Relaxed structures: Fm-3m MgSe(100) on Cmce Bi2TeO6(010)

2 cells of MgSe(100) on 1 of Bi2TeO6(010), with [010] along [100]; the film is strained by −1.4% and −1.6% in the plane and +1.1% along its normal. The learned potential PET-MAD placed the film on the substrate, for up to three pairs of terminations. DFT then relaxed up to 6 Å on each side of the interface, with the rest of the substrate held and the rest of the film rigid, and the same atoms of each slab alone.

The interface (12 Bi, 14 Mg, 36 O, 14 Se and 6 Te atoms), relaxed in r2SCAN+rVV10:
82
Lattice="5.362 0 0 0 5.3732 0 0 0 57.6" pbc="T T F"
O 1.271 0.973 7.181
O 3.954 1.718 7.178
Bi 2.907 0.309 8.229
Bi 0.225 2.377 8.238
O 5.21 0.562 9.503
O 2.529 2.119 9.505
O 4.227 3.772 10.821
O 1.545 4.286 10.82
Te 5.325 0.004 11.312
Te 2.643 2.679 11.313
O 3.744 1.099 11.778
O 1.063 1.587 11.776
O 2.681 3.08 13.149
O 0 4.98 13.149
Bi 0 2.739 14.163
Bi 2.681 5.321 14.163
O 1.341 4.03 15.431
O 4.021 4.03 15.431
O 1.341 1.343 15.469
O 4.021 1.343 15.469
Bi 0 0.052 16.737
Bi 2.681 2.635 16.737
O 2.681 0.393 17.751
O 0 2.293 17.751
O 1.341 4.03 19.131
O 4.021 4.03 19.131
Te 2.681 0 19.573
Te 0 2.687 19.573
O 1.341 1.343 20.014
O 4.021 1.343 20.014
O 0 3.08 21.395
O 2.681 4.98 21.395
Bi 2.681 2.739 22.409
Bi 0 5.321 22.409
O 1.341 1.343 23.715
O 4.021 1.343 23.715
O 1.341 4.03 23.676
O 4.021 4.03 23.676
Bi 2.681 0.052 24.982
Bi 0 2.635 24.982
O 0 0.393 25.996
O 2.681 2.293 25.996
O 4.254 3.823 27.318
O 1.571 4.232 27.319
Te 2.708 2.705 27.82
Te 0.026 5.353 27.819
O 3.857 1.129 28.348
O 1.175 1.556 28.346
O 2.849 3.351 29.578
O 0.169 4.706 29.577
Bi 4.813 2.931 30.94
Bi 2.132 5.129 30.939
O 1.409 3.301 31.768
O 4.09 4.759 31.768
Mg 1.577 2.86 33.726
Mg 4.258 5.202 33.726
Se 1.552 0.177 33.828
Se 4.233 2.511 33.829
Mg 1.602 0.048 36.588
Mg 4.284 2.642 36.589
Se 1.599 2.731 36.554
Se 4.28 5.332 36.554
Se 1.6 0.002 39.319
Mg 4.281 0.002 39.319
Mg 1.6 2.689 39.319
Se 4.281 2.689 39.319
Mg 1.6 0.002 42.074
Se 4.281 0.002 42.074
Se 1.6 2.689 42.074
Mg 4.281 2.689 42.074
Se 1.6 0.002 44.83
Mg 4.281 0.002 44.83
Mg 1.6 2.689 44.83
Se 4.281 2.689 44.83
Se 4.281 -0.001 47.542
Se 1.6 2.686 47.542
Mg 1.602 0.002 47.655
Mg 4.282 2.689 47.655
Mg 4.28 0.003 50.188
Mg 1.599 2.69 50.188
Se 1.599 0.001 50.413
Se 4.28 2.688 50.413

The strained slab of Fm-3m MgSe(100) alone (14 Mg and 14 Se atoms), relaxed in r2SCAN+rVV10:
28
Lattice="5.362 0 0 0 5.3732 0 0 0 30.24" pbc="T T F"
Se 1.603 0.004 6.762
Se 4.284 2.691 6.762
Mg 4.284 0.004 7.007
Mg 1.603 2.691 7.007
Mg 1.603 0.005 9.54
Mg 4.285 2.691 9.54
Se 4.284 0.004 9.639
Se 1.603 2.691 9.639
Se 1.603 0.005 12.364
Mg 4.284 0.005 12.364
Mg 1.603 2.692 12.364
Se 4.284 2.692 12.364
Mg 1.603 0.005 15.119
Se 4.284 0.005 15.119
Se 1.603 2.692 15.119
Mg 4.284 2.692 15.119
Se 1.603 0.005 17.875
Mg 4.284 0.005 17.875
Mg 1.603 2.692 17.875
Se 4.284 2.692 17.875
Se 4.285 0.003 20.587
Se 1.604 2.689 20.587
Mg 1.605 0.005 20.7
Mg 4.286 2.692 20.7
Mg 4.284 0.006 23.233
Mg 1.603 2.693 23.233
Se 1.603 0.004 23.458
Se 4.284 2.691 23.458
